Relaxed point defects in Bi2TeO5 (Aem2)

Each is one defect in a periodic cell, named by the atoms that it adds and removes. Nearby atoms may have rearranged, and its site needn't be the most stable one. Unless it was free, the lattice is the bulk crystal's, which may come from another functional.

Bi in place of one Te atom (Bi25O60Te11, charge -1), loosely relaxed in r2SCAN+rVV10:
96
Lattice="-11.541 0 0 0 8.2212 8.2459 0 8.2212 -8.2459" pbc="T T T"
O -11.533 8.219 -6.877
Te -7.318 6.869 -5.803
Te -4.271 9.529 -5.809
Bi -1.244 6.788 -5.737
Bi -10.275 9.611 -5.7
O -2.751 8.938 -4.908
O -8.732 7.571 -4.799
O -11.324 5.567 -4.509
O -6.576 5.748 -4.479
O -0.152 10.895 -4.5
O -5.033 10.577 -4.441
O -8.208 10.92 -4.205
O -3.39 5.636 -4.105
O -0.013 8.25 -4.143
O -9.136 3.814 -3.664
O -2.39 12.165 -3.643
Te -4.264 6.917 -3.054
Bi -7.222 9.436 -3.12
Bi -1.304 9.665 -2.994
Bi -7.209 4.044 -2.92
Bi -10.285 6.971 -2.912
Bi -10.151 12.295 -2.897
Bi -4.335 12.288 -2.905
Bi -1.343 4.144 -2.833
O -2.755 7.52 -2.15
O -9.028 8.945 -2.167
O -0.153 2.686 -1.751
O -11.414 10.915 -1.767
O -11.246 13.824 -1.765
O -5.019 2.392 -1.695
O -0.182 5.596 -1.723
O -4.998 5.807 -1.726
O -6.515 13.962 -1.713
O -6.35 10.629 -1.554
O -8.157 5.598 -1.374
O -0.043 8.262 -1.396
O -3.399 13.809 -1.364
O -8.123 2.601 -1.309
O -3.376 10.828 -1.307
O -9.076 11.935 -0.984
O -2.403 4.058 -0.895
Bi -10.18 9.701 -0.355
Te -7.28 1.306 -0.251
Te -7.279 6.911 -0.349
Te -4.315 9.552 -0.299
Te -4.24 15.11 -0.308
Bi -1.251 1.433 -0.242
Bi -4.341 4.122 -0.164
Bi -1.275 6.883 -0.213
Bi -7.149 12.187 -0.207
Bi -10.267 15.124 -0.205
Bi -10.186 4.151 -0.104
Bi -1.349 12.338 -0.092
O -8.821 0.746 0.637
O -8.779 7.491 0.606
O -2.806 8.948 0.645
O -2.707 15.692 0.581
O -11.333 2.665 1.006
O -11.407 5.563 0.988
O -6.466 5.863 0.975
O -0.195 10.897 1.013
O -0.143 13.797 0.978
O -4.995 14.04 1.045
O -6.567 2.412 1.099
O -5.026 10.653 1.063
O -3.418 2.633 1.424
O -3.382 5.609 1.404
O -0.051 8.17 1.371
O -8.098 10.785 1.432
O -8.293 13.846 1.463
O -9.158 4.329 1.84
O -2.394 12.45 1.848
Bi -10.268 6.796 2.482
Te -4.238 6.898 2.468
Te -7.256 9.488 2.482
Bi -1.261 9.579 2.498
Bi -7.245 4.12 2.631
Bi -10.194 12.315 2.632
Bi -4.329 12.359 2.58
Bi -1.367 4.111 2.653
O -2.705 7.458 3.377
O -8.786 8.916 3.382
O -0.186 5.564 3.743
O -11.401 10.875 3.747
O -4.974 5.79 3.801
O -6.486 10.552 3.839
O -11.513 8.237 4.121
O -8.178 5.663 4.209
O -3.387 10.866 4.171
Te -7.231 6.907 5.24
Te -4.232 9.55 5.204
Bi -10.224 9.71 5.218
Bi -1.186 6.863 5.284
O -2.7 8.987 6.112
O -8.667 7.574 6.218
O -11.534 8.252 6.881

Te in place of one O atom (Bi24O59Te13, charge +2), loosely relaxed in r2SCAN+rVV10:
96
Lattice="-11.541 0 0 0 8.2212 8.2459 0 8.2212 -8.2459" pbc="T T T"
O -8.664 8.803 -7.513
O -0.015 8.302 -6.91
Bi -1.281 6.834 -5.766
Te -7.326 6.886 -5.778
Te -4.199 9.41 -5.831
Bi -10.231 9.39 -5.603
O -8.911 7.366 -4.9
O -2.671 8.857 -4.916
O -0.197 10.799 -4.551
O -11.426 5.572 -4.497
O -6.623 5.717 -4.476
O -4.933 10.474 -4.446
O -3.316 5.609 -4.056
O -0.074 8.18 -4.149
O -7.761 10.727 -4.096
O -2.389 12.184 -3.634
O -9.234 4.069 -3.5
Te -4.28 6.88 -3.053
Bi -10.35 6.88 -2.977
Bi -1.342 9.663 -3.018
Bi -7.236 4.113 -2.876
Bi -1.461 4.093 -2.943
Te -7.235 9.42 -2.89
Bi -10.18 12.328 -2.751
Bi -4.306 12.29 -2.825
O -8.967 9.118 -2.264
O -2.844 7.606 -2.118
O -0.334 5.608 -1.85
O -11.416 13.789 -1.764
O -5.045 2.445 -1.66
O -0.107 2.755 -1.689
O -4.988 5.765 -1.708
O -11.452 10.919 -1.714
O -6.545 14.037 -1.717
O -6.525 10.521 -1.537
O -0.023 8.246 -1.415
O -3.412 13.824 -1.379
O -8.126 5.679 -1.33
O -3.402 10.852 -1.276
O -8.198 2.673 -1.179
O -2.4 3.964 -0.941
O -9.172 12.234 -0.827
Bi -10.295 4.335 -0.652
Te -4.258 15.152 -0.352
Te -7.278 1.299 -0.295
Bi -1.344 1.394 -0.32
Bi -10.299 9.668 -0.261
Bi -10.303 15.068 -0.29
Bi -4.312 4.1 -0.176
Te -7.224 6.881 -0.194
Bi -1.343 6.934 -0.229
Te -4.299 9.553 -0.247
Bi -7.212 12.33 -0.12
Bi -1.339 12.358 -0.089
O -2.682 15.798 0.447
O -8.722 7.561 0.698
O -2.772 8.985 0.663
O -11.373 5.691 0.791
O -6.347 2.249 1.044
O -0.131 10.96 1.041
O -0.136 13.825 0.981
O -10.595 2.933 1.084
O -6.434 5.752 1.081
O -5.028 10.654 1.103
O -4.921 14.115 1.059
O -0.142 8.318 1.303
O -8.157 13.869 1.338
O -3.378 2.548 1.416
O -3.284 5.619 1.508
O -8.111 10.905 1.456
O -2.37 12.278 1.9
Te -9.382 4.142 2.211
Te -4.249 6.907 2.483
Bi -10.421 6.996 2.457
Te -7.328 9.554 2.489
Bi -1.353 9.742 2.496
Bi -4.335 12.347 2.572
Bi -6.606 3.863 2.704
Bi -1.418 4.086 2.672
Bi -10.188 12.358 2.702
O -8.937 9.057 3.299
O -2.848 7.657 3.474
O -0.346 5.671 3.649
O -4.943 5.762 3.818
O -11.398 10.916 3.793
O -6.581 10.57 3.895
O -7.901 5.34 4.05
O -0.09 8.308 4.101
O -3.479 10.858 4.17
Te -7.311 6.782 5.109
Bi -1.309 6.882 5.232
Bi -10.277 9.627 5.214
Te -4.285 9.574 5.257
O -8.972 7.186 5.855
O -2.679 9.108 6.152
O -0.066 8.242 6.825

Te in place of one O atom (Bi24O59Te13, charge +4), loosely relaxed in r2SCAN+rVV10:
96
Lattice="-11.541 0 0 0 8.2212 8.2459 0 8.2212 -8.2459" pbc="T T T"
O -3.002 7.534 -7.47
Bi -8.555 9.867 -5.859
Bi -1.655 6.478 -5.764
Te -7.205 6.835 -5.839
Te -11.392 9.382 -5.811
Te -4.296 9.524 -5.668
O -8.68 7.506 -4.855
O -2.914 8.837 -4.625
O -0.482 10.757 -4.608
O -0.023 5.53 -4.463
O -6.374 5.836 -4.493
O -5.047 10.753 -4.428
O -3.385 5.726 -4.209
O -11.497 8.322 -4.059
O -9.186 4.54 -3.675
O -2.456 12.627 -3.651
O -8.358 10.737 -3.562
Bi -10.209 6.644 -3.045
Te -4.17 6.903 -2.961
Bi -1.317 4.099 -2.883
Bi -7.25 4.235 -2.929
Bi -4.368 12.373 -2.868
Bi -1.324 9.435 -2.755
Te -7.211 9.475 -2.791
Bi -10.209 12.296 -2.845
O -2.547 7.314 -2.125
O -5.142 2.388 -1.796
O -8.522 8.585 -1.776
O -11.364 10.839 -1.761
O -6.637 14.011 -1.753
O -0.207 2.624 -1.741
O -4.841 5.639 -1.743
O -11.524 13.677 -1.713
O -8.18 2.643 -1.584
O -0.082 5.438 -1.647
O -6.483 10.556 -1.457
O -3.425 10.853 -1.455
O -11.52 8.175 -1.328
O -3.397 13.871 -1.277
O -8.338 5.674 -1.215
O -2.434 3.703 -0.888
O -9.24 12.565 -0.894
Te -7.191 1.338 -0.68
Bi -1.579 1.553 -0.423
Bi -10.258 14.89 -0.409
Te -7.408 7.022 -0.297
Te -4.189 9.583 -0.282
Te -4.388 15.117 -0.295
Bi -4.372 4.026 -0.188
Bi -1.167 6.799 -0.171
Bi -1.334 12.336 -0.152
Bi -10.205 4.048 -0.078
Bi -10.292 9.587 -0.144
Bi -7.283 12.38 -0.128
O -8.745 0.771 0.299
O -2.544 9.078 0.461
O -6.462 2.314 0.737
O -8.764 7.637 0.808
O -0.062 2.672 1.028
O -6.559 5.892 1.041
O -0.222 13.888 0.968
O -5.213 13.964 0.957
O -11.211 5.568 1.064
O -4.84 10.687 1.085
O -0.159 10.943 1.071
O -3.452 5.582 1.349
O -11.504 8.248 1.401
O -8.288 10.841 1.42
O -3.337 2.539 1.536
O -8.194 13.762 1.492
O -8.922 3.769 1.827
O -2.44 12.714 1.869
Te -4.283 6.943 2.34
Bi -6.916 4.399 2.522
Te -7.35 9.613 2.492
Bi -1.522 4.25 2.614
Bi -10.283 6.883 2.642
Bi -1.259 9.6 2.553
Bi -10.267 12.354 2.645
Bi -4.434 12.375 2.59
O -2.757 7.453 3.291
O -8.788 8.976 3.478
O -5.147 5.883 3.653
O -0.195 5.546 3.775
O -6.625 10.823 3.765
O -11.393 10.901 3.845
O -8.057 5.564 3.955
O -0.106 8.215 4.107
O -3.421 10.912 4.122
Te -4.334 9.589 5.074
Bi -1.405 6.73 5.235
Te -7.381 6.871 5.152
Bi -10.385 9.471 5.376
O -9.11 7.151 5.83
O -2.85 8.97 6.032
O -0.08 8.185 6.95

Te in place of one O atom (Bi24O59Te13, charge +6), loosely relaxed in r2SCAN+rVV10:
96
Lattice="-11.541 0 0 0 8.2212 8.2459 0 8.2212 -8.2459" pbc="T T T"
O -8.662 8.734 -7.544
O -11.502 8.185 -6.961
Bi -1.323 6.689 -5.805
Te -7.293 6.843 -5.808
Bi -10.132 9.208 -5.732
Te -4.418 9.529 -5.728
O -8.964 7.282 -5.01
O -0.195 11.031 -5.026
O -3.075 8.903 -4.602
O -5.139 10.891 -4.576
O -11.438 5.556 -4.464
O -6.602 5.75 -4.443
O -0.018 8.256 -4.167
O -8.041 10.938 -4.054
O -3.331 5.656 -4.045
O -9.229 4.094 -3.463
O -2.468 12.324 -3.482
Bi -10.298 6.867 -3.018
Te -4.181 6.94 -2.98
Te -7.294 9.553 -3.021
Bi -7.185 4.109 -2.939
Bi -1.452 4.109 -2.876
Bi -1.304 9.508 -2.905
Bi -10.078 12.338 -2.671
Bi -4.392 12.322 -2.635
O -8.914 9.036 -2.251
O -2.598 7.488 -2.074
O -11.387 10.88 -1.807
O -11.391 13.783 -1.783
O -4.911 2.41 -1.683
O -0.143 2.683 -1.737
O -0.159 5.547 -1.732
O -4.906 5.808 -1.654
O -6.524 14.064 -1.677
O -6.504 10.555 -1.646
O -0.091 8.268 -1.401
O -8.169 2.533 -1.308
O -8.152 5.682 -1.304
O -3.363 10.765 -1.31
O -3.382 13.889 -1.315
Bi -10.082 4.113 -0.892
O -2.373 4.091 -0.863
O -9.156 12.279 -0.78
Te -7.239 1.289 -0.254
Bi -4.359 4.106 -0.263
Te -7.236 6.94 -0.255
Bi -10.25 9.682 -0.278
Bi -10.253 15.02 -0.264
Te -4.242 15.192 -0.255
Bi -1.284 1.357 -0.24
Bi -1.279 6.86 -0.228
Te -4.226 9.484 -0.224
Bi -7.159 12.327 -0.114
Bi -1.34 12.344 -0.1
O -2.654 15.802 0.545
O -2.641 8.857 0.564
O -8.678 7.702 0.687
O -10.676 2.801 0.897
O -10.723 5.407 0.908
O -0.164 10.896 1.01
O -0.107 13.756 0.998
O -6.539 2.412 1.072
O -6.533 5.832 1.084
O -4.873 10.599 1.142
O -4.944 14.124 1.122
O -11.489 8.24 1.312
O -8.103 13.797 1.336
O -3.41 5.731 1.425
O -8.092 10.88 1.376
O -3.38 2.486 1.484
O -2.326 12.541 1.901
Te -10.502 4.102 2.342
Te -7.266 9.601 2.449
Te -4.404 6.906 2.501
Bi -10.089 7.211 2.517
Bi -1.26 9.637 2.476
Bi -4.284 12.384 2.61
Bi -2.06 4.125 2.731
Bi -10.203 12.33 2.723
Bi -6.828 4.118 2.79
O -0.169 5.406 3.264
O -8.918 9.117 3.256
O -3.002 7.483 3.585
O -5.116 5.54 3.656
O -6.583 10.671 3.832
O -11.417 10.858 3.772
O -8.04 5.568 4.129
O -0.003 8.181 4.067
O -3.314 10.842 4.177
Te -7.281 6.903 5.219
Te -4.165 9.54 5.221
Bi -10.275 9.583 5.233
Bi -1.291 6.917 5.331
O -8.904 7.412 5.985
O -2.59 8.973 6.137
O -0.088 8.185 6.824

Te in place of one O atom (Bi24O59Te13, charge -2), loosely relaxed in r2SCAN+rVV10:
96
Lattice="-11.541 0 0 0 8.2212 8.2459 0 8.2212 -8.2459" pbc="T T T"
O -2.838 7.615 -7.501
O -0.01 8.269 -6.893
Te -6.707 9.626 -6.265
Te -7.437 6.679 -6.014
Bi -10.217 9.63 -5.766
Bi -1.22 6.911 -5.65
Te -3.827 9.519 -5.595
O -9.033 7.318 -5.241
O -1.981 9.766 -5.224
O -11.497 5.552 -4.468
O -6.565 6.015 -4.475
O -11.39 10.968 -4.315
O -11.429 8.235 -4.201
O -4.455 10.591 -4.161
O -3.471 5.514 -4.113
O -9.1 4.7 -3.888
O -8.023 11.117 -3.703
O -2.268 12.552 -3.437
Bi -10.133 6.699 -3.09
Te -4.276 6.896 -3.131
Bi -7.264 4.206 -3.033
Te -7.201 9.582 -2.992
Bi -1.102 9.568 -2.939
Bi -1.323 4.091 -2.804
Bi -10.13 12.35 -2.79
Bi -4.231 12.359 -2.797
O -2.655 7.473 -2.392
O -8.572 2.618 -2.287
O -8.726 8.891 -2.157
O -4.963 2.576 -1.82
O -0.014 5.476 -1.74
O -4.989 5.922 -1.695
O -11.358 10.888 -1.697
O -0.222 2.638 -1.624
O -11.414 13.72 -1.583
O -6.368 10.463 -1.541
O -6.816 13.988 -1.537
O -11.508 8.206 -1.435
O -8.188 5.614 -1.312
O -3.33 10.88 -1.195
O -3.344 13.937 -1.237
O -2.396 4.222 -0.856
O -9.132 11.886 -0.82
Te -7.577 1.738 -0.731
Bi -1.178 6.779 -0.267
Te -7.278 6.907 -0.296
Te -4.217 9.477 -0.305
Bi -10.207 9.642 -0.251
Bi -1.366 1.388 -0.154
Bi -4.349 4.15 -0.177
Bi -10.394 15.136 -0.192
Te -4.309 15.17 -0.198
Bi -7.22 12.134 -0.079
Bi -1.351 12.302 -0.082
O -9.374 1.419 -0.008
Bi -10.178 3.975 -0.032
O -2.717 8.848 0.617
O -8.732 7.496 0.7
O -11.397 5.502 1.02
O -6.482 5.793 1.009
O -0.143 10.838 1.007
O -5.012 10.45 1.092
O -0.236 13.838 1.091
O -4.952 13.963 1.089
O -3.571 2.521 1.238
O -11.504 2.725 1.181
O -0.039 8.146 1.323
O -8.192 10.579 1.405
O -3.389 5.559 1.466
O -8.291 13.341 1.522
O -2.374 12.212 1.883
O -9.151 4.173 1.965
Bi -10.317 6.782 2.54
Te -4.255 6.869 2.484
Bi -1.265 9.538 2.527
Te -7.288 9.427 2.566
Bi -4.31 12.236 2.581
Bi -10.294 12.324 2.612
Bi -7.217 4.302 2.732
Bi -1.286 3.96 2.752
O -2.754 7.49 3.402
O -8.78 8.892 3.544
O -6.54 10.728 3.711
O -0.082 5.488 3.824
O -4.981 5.807 3.862
O -11.393 10.868 3.87
O -0.114 8.128 4.029
O -8.137 5.779 4.139
O -3.323 10.718 4.116
Te -4.284 9.541 5.219
Bi -1.335 6.666 5.255
Te -7.446 6.986 5.422
Bi -10.401 9.479 5.357
O -9.19 7.247 6.02
O -2.853 8.902 6.226
O -0.221 8.123 6.928

Te in place of one O atom (Bi24O59Te13, charge +3, atomic moments summing to 0.7 μB), loosely relaxed in r2SCAN+rVV10:
96
Lattice="-11.541 0 0 0 8.2212 8.2459 0 8.2212 -8.2459" pbc="T T T"
O -8.671 8.818 -7.513
O -0.017 8.312 -6.889
Te -7.363 6.843 -5.832
Te -4.267 9.458 -5.784
Bi -1.295 6.878 -5.738
Bi -10.23 9.384 -5.604
O -8.991 7.285 -5.005
O -2.823 8.839 -4.771
O -11.472 5.576 -4.454
O -6.673 5.691 -4.512
O -5.033 10.624 -4.491
O -0.207 10.806 -4.541
O -0.073 8.196 -4.15
O -3.334 5.611 -4.11
O -7.898 10.902 -4.111
O -2.404 12.166 -3.612
O -9.269 4.097 -3.42
Bi -1.46 4.124 -2.962
Te -4.209 6.848 -2.995
Bi -10.328 6.909 -2.98
Te -7.271 9.509 -3.034
Bi -1.332 9.673 -2.99
Bi -7.22 4.113 -2.901
Bi -4.324 12.294 -2.802
Bi -10.216 12.372 -2.771
O -8.955 9.101 -2.328
O -2.706 7.414 -2.047
O -0.245 5.56 -1.793
O -0.125 2.746 -1.732
O -4.945 5.669 -1.723
O -11.463 10.943 -1.718
O -11.436 13.796 -1.699
O -6.607 13.984 -1.733
O -5.065 2.434 -1.64
O -6.495 10.493 -1.635
O -11.53 8.251 -1.412
O -3.389 13.852 -1.381
O -8.147 5.694 -1.304
O -3.392 10.837 -1.291
O -8.183 2.622 -1.239
O -2.39 3.816 -0.941
O -9.156 12.063 -0.885
Bi -10.191 4.239 -0.837
Te -7.26 1.299 -0.278
Bi -1.387 1.485 -0.323
Te -4.237 9.502 -0.271
Bi -10.21 9.742 -0.293
Te -4.243 15.139 -0.306
Bi -4.303 4.065 -0.166
Te -7.212 6.916 -0.216
Bi -1.2 6.931 -0.181
Bi -7.204 12.274 -0.163
Bi -10.338 15.134 -0.243
Bi -1.31 12.374 -0.091
O -2.692 15.8 0.51
O -2.662 8.942 0.576
O -11.061 5.575 0.845
O -8.632 7.638 0.758
O -6.391 2.329 1.037
O -10.608 2.903 1.031
O -6.407 5.781 1.046
O -0.065 10.986 1.043
O -0.148 13.832 1.039
O -4.985 10.55 1.106
O -4.891 14.036 1.064
O -0.053 8.325 1.334
O -8.152 13.829 1.25
O -8.121 10.851 1.412
O -3.343 2.522 1.458
O -3.244 5.638 1.505
O -2.359 12.121 1.906
Te -9.587 4.216 2.132
Te -4.255 6.891 2.477
Te -7.331 9.54 2.484
Bi -1.356 9.807 2.452
Bi -10.36 7.136 2.591
Bi -4.33 12.297 2.568
Bi -6.685 4.023 2.672
Bi -1.448 4.113 2.714
Bi -10.216 12.389 2.736
O -8.955 9.07 3.303
O -2.921 7.638 3.555
O -5.004 5.685 3.742
O -0.362 5.712 3.672
O -11.437 10.942 3.808
O -6.621 10.613 3.869
O -7.969 5.479 3.987
O -0.085 8.317 4.121
O -3.448 10.85 4.215
Te -7.344 6.818 5.148
Bi -10.292 9.617 5.249
Bi -1.328 6.899 5.269
Te -4.284 9.565 5.279
O -9.016 7.211 5.875
O -2.708 9.07 6.206
O -0.065 8.29 6.838

Te in place of one O atom (Bi24O59Te13, charge +1, atomic moments summing to 0.7 μB), loosely relaxed in r2SCAN+rVV10:
96
Lattice="-11.541 0 0 0 8.2212 8.2459 0 8.2212 -8.2459" pbc="T T T"
O -8.71 8.881 -7.524
O -0.035 8.23 -6.907
Bi -1.296 6.836 -5.755
Te -7.342 6.888 -5.778
Te -4.184 9.433 -5.827
Bi -10.309 9.482 -5.697
O -2.616 8.908 -4.964
O -8.926 7.401 -4.926
O -11.41 5.563 -4.477
O -6.647 5.74 -4.457
O -0.173 10.852 -4.526
O -4.921 10.42 -4.395
O -0.055 8.219 -4.157
O -3.362 5.636 -4.099
O -7.787 10.815 -4.049
O -2.361 12.133 -3.625
O -9.219 3.996 -3.55
Te -4.316 6.884 -3.062
Bi -1.481 4.118 -2.988
Bi -10.363 6.894 -2.973
Bi -1.343 9.708 -3.033
Bi -7.253 4.086 -2.868
Te -7.22 9.447 -2.928
Bi -4.266 12.294 -2.831
Bi -10.17 12.362 -2.802
O -8.922 9.084 -2.25
O -2.886 7.618 -2.126
O -0.202 2.713 -1.83
O -0.372 5.623 -1.837
O -11.367 13.815 -1.751
O -5.054 2.385 -1.657
O -5.001 5.741 -1.734
O -11.432 10.945 -1.749
O -6.485 14.075 -1.579
O -6.486 10.493 -1.541
O -0.008 8.265 -1.417
O -3.392 13.826 -1.382
O -8.165 5.616 -1.296
O -3.416 10.852 -1.277
O -8.177 2.638 -1.217
O -2.406 3.897 -0.964
O -9.148 12.156 -0.873
Bi -10.427 4.233 -0.547
Bi -1.286 1.49 -0.28
Te -4.306 9.539 -0.265
Bi -10.264 9.712 -0.293
Te -4.264 15.113 -0.311
Te -7.257 1.322 -0.249
Bi -4.313 4.075 -0.184
Te -7.251 6.856 -0.215
Bi -1.337 6.97 -0.236
Bi -10.308 15.11 -0.249
Bi -7.207 12.3 -0.114
Bi -1.336 12.367 -0.105
O -2.758 9.005 0.637
O -2.716 15.692 0.562
O -8.731 7.554 0.687
O -11.439 5.673 0.848
O -11.283 2.719 0.896
O -0.132 10.952 1.001
O -0.156 13.803 0.998
O -4.966 14.017 1.044
O -6.365 2.318 1.089
O -6.419 5.8 1.104
O -5.046 10.62 1.095
O -0.105 8.318 1.313
O -8.157 13.853 1.341
O -3.395 2.613 1.449
O -3.312 5.632 1.432
O -8.14 10.853 1.456
O -2.393 12.215 1.877
Te -9.235 4.152 2.11
Te -4.194 6.936 2.461
Bi -10.408 6.991 2.471
Te -7.317 9.519 2.483
Bi -1.341 9.75 2.473
Bi -1.353 4.115 2.634
Bi -4.353 12.32 2.57
Bi -10.184 12.371 2.677
Bi -6.582 3.985 2.787
O -8.893 8.963 3.325
O -2.711 7.602 3.379
O -0.263 5.639 3.711
O -11.39 10.915 3.736
O -4.863 5.834 3.839
O -6.589 10.565 3.871
O -0.036 8.293 4.095
O -7.826 5.456 4.209
O -3.461 10.852 4.188
Te -4.287 9.537 5.235
Bi -10.259 9.661 5.206
Te -7.222 6.873 5.265
Bi -1.268 6.914 5.257
O -8.869 7.324 6.012
O -2.728 9 6.121
O -0.007 8.283 6.835

Te in place of one O atom (Bi24O59Te13, charge +5, atomic moments summing to 0.8 μB), loosely relaxed in r2SCAN+rVV10:
96
Lattice="-11.541 0 0 0 8.2212 8.2459 0 8.2212 -8.2459" pbc="T T T"
O -2.969 7.521 -7.474
Bi -8.756 9.869 -5.959
Te -7.097 6.866 -5.893
Bi -1.671 6.415 -5.778
Te -0.121 9.36 -5.769
Te -4.245 9.523 -5.651
O -8.481 7.704 -4.884
O -2.82 8.849 -4.65
O -0.528 10.786 -4.571
O -0.011 5.534 -4.468
O -6.351 5.84 -4.509
O -4.978 10.737 -4.399
O -3.382 5.692 -4.199
O -0.009 8.332 -4.054
O -8.056 10.737 -3.922
O -9.186 4.564 -3.668
O -2.456 12.675 -3.646
Bi -10.21 6.648 -3.029
Te -4.162 6.881 -2.959
Bi -1.304 4.102 -2.906
Bi -7.251 4.249 -2.928
Te -7.129 9.471 -2.855
Bi -4.374 12.395 -2.864
Bi -10.229 12.291 -2.846
Bi -1.352 9.421 -2.684
O -2.535 7.288 -2.126
O -8.589 8.772 -1.91
O -5.154 2.317 -1.676
O -0.213 2.63 -1.736
O -0.046 5.454 -1.667
O -4.845 5.631 -1.728
O -11.386 10.842 -1.746
O -11.509 13.658 -1.737
O -6.627 14.03 -1.736
O -6.489 10.659 -1.556
O -8.12 2.709 -1.456
O -3.423 10.871 -1.443
O -11.501 8.168 -1.332
O -3.376 13.876 -1.286
O -8.405 5.701 -1.223
O -2.435 3.727 -0.893
O -9.23 12.562 -0.907
Te -7.241 1.287 -0.63
Bi -1.602 1.546 -0.46
Bi -10.243 14.875 -0.41
Te -7.425 7.011 -0.294
Te -4.199 9.591 -0.288
Te -4.369 15.108 -0.288
Bi -4.356 4.038 -0.173
Bi -1.161 6.815 -0.155
Bi -10.258 9.591 -0.155
Bi -1.326 12.307 -0.154
Bi -10.23 4.067 -0.099
Bi -7.277 12.38 -0.132
O -8.854 0.689 0.216
O -2.547 9.078 0.435
O -8.784 7.681 0.775
O -6.662 2.058 1.002
O -6.602 5.905 1.041
O -5.17 13.927 0.956
O -0.217 13.854 0.968
O -0.067 2.641 1.063
O -11.233 5.564 1.07
O -4.86 10.659 1.098
O -0.151 10.931 1.08
O -3.475 5.583 1.326
O -11.511 8.241 1.395
O -8.278 10.856 1.439
O -3.314 2.548 1.534
O -8.184 13.829 1.494
O -8.909 3.818 1.798
O -2.437 12.654 1.887
Te -4.271 6.953 2.344
Te -7.361 9.619 2.516
Bi -1.532 4.3 2.629
Bi -6.919 4.363 2.552
Bi -10.273 6.893 2.643
Bi -1.249 9.597 2.553
Bi -10.259 12.349 2.639
Bi -4.444 12.346 2.605
O -2.697 7.406 3.243
O -8.822 8.981 3.471
O -5.143 5.904 3.656
O -0.145 5.523 3.8
O -6.649 10.813 3.817
O -11.394 10.909 3.855
O -8.054 5.54 3.981
O -0.083 8.209 4.101
O -3.469 10.935 4.208
Te -4.368 9.582 5.128
Bi -1.404 6.72 5.243
Te -7.373 6.863 5.153
Bi -10.388 9.459 5.384
O -9.103 7.15 5.83
O -2.857 8.937 6.03
O -0.085 8.172 6.938

Te in place of one O atom (Bi24O59Te13, charge +7, atomic moments summing to 0.9 μB), loosely relaxed in r2SCAN+rVV10:
96
Lattice="-11.541 0 0 0 8.2212 8.2459 0 8.2212 -8.2459" pbc="T T T"
O -8.657 8.698 -7.549
O -11.5 8.182 -6.986
Bi -1.364 6.659 -5.806
Te -7.329 6.83 -5.825
Bi -10.144 9.186 -5.727
Te -4.415 9.519 -5.712
O -0.198 11.022 -5.144
O -9.005 7.268 -5.031
O -3.082 8.867 -4.586
O -5.12 10.887 -4.558
O -6.66 5.725 -4.455
O -11.489 5.546 -4.433
O -0.011 8.274 -4.17
O -3.33 5.667 -4.048
O -8.03 10.959 -4.018
O -2.423 12.321 -3.483
O -9.291 4.104 -3.341
Bi -10.307 6.88 -3.026
Te -4.183 6.936 -2.966
Te -7.285 9.557 -3.006
Bi -7.188 4.112 -2.939
Bi -1.464 4.103 -2.871
Bi -1.321 9.496 -2.894
Bi -10.102 12.344 -2.687
Bi -4.353 12.316 -2.638
O -8.909 9.03 -2.242
O -2.594 7.466 -2.06
O -11.398 10.878 -1.806
O -11.417 13.78 -1.765
O -4.924 2.451 -1.721
O -0.106 2.707 -1.726
O -0.115 5.516 -1.715
O -4.923 5.779 -1.667
O -6.521 14.072 -1.665
O -6.492 10.54 -1.62
O -0.091 8.256 -1.41
O -3.331 10.749 -1.314
O -3.364 13.895 -1.31
O -8.23 2.597 -1.25
O -8.22 5.612 -1.231
Bi -10.078 4.111 -0.948
O -2.362 4.103 -0.844
O -9.158 12.257 -0.813
Bi -4.349 4.109 -0.256
Bi -10.234 9.69 -0.289
Bi -10.241 15.021 -0.263
Te -4.237 15.2 -0.263
Te -7.267 1.317 -0.238
Bi -1.278 1.34 -0.208
Te -7.265 6.91 -0.239
Bi -1.279 6.871 -0.209
Te -4.207 9.486 -0.216
Bi -7.167 12.327 -0.129
Bi -1.308 12.344 -0.096
O -2.638 15.81 0.529
O -2.612 8.844 0.552
O -8.664 7.746 0.692
O -10.612 2.812 0.812
O -10.591 5.397 0.839
O -0.048 13.72 1.047
O -6.566 2.395 1.113
O -6.549 5.854 1.124
O -4.821 10.614 1.15
O -0.126 10.925 1.071
O -4.949 14.15 1.123
O -11.481 8.227 1.306
O -8.143 13.795 1.31
O -3.427 5.752 1.396
O -8.121 10.891 1.365
O -3.365 2.464 1.496
O -2.331 12.662 1.885
Te -10.459 4.087 2.29
Te -7.293 9.62 2.444
Te -4.397 6.913 2.508
Bi -10.07 7.209 2.515
Bi -1.256 9.586 2.495
Bi -4.284 12.414 2.597
Bi -2.055 4.132 2.712
Bi -10.281 12.323 2.714
Bi -6.813 4.115 2.823
O -0.141 5.397 3.149
O -8.946 9.125 3.243
O -2.958 7.48 3.553
O -5.087 5.541 3.669
O -6.639 10.693 3.841
O -11.458 10.848 3.804
O -8.034 5.56 4.14
O -0.01 8.158 4.057
O -3.295 10.854 4.154
Te -7.276 6.902 5.224
Bi -10.286 9.555 5.232
Te -4.16 9.565 5.207
Bi -1.323 6.931 5.356
O -8.907 7.41 5.98
O -2.589 8.999 6.133
O -0.09 8.198 6.81
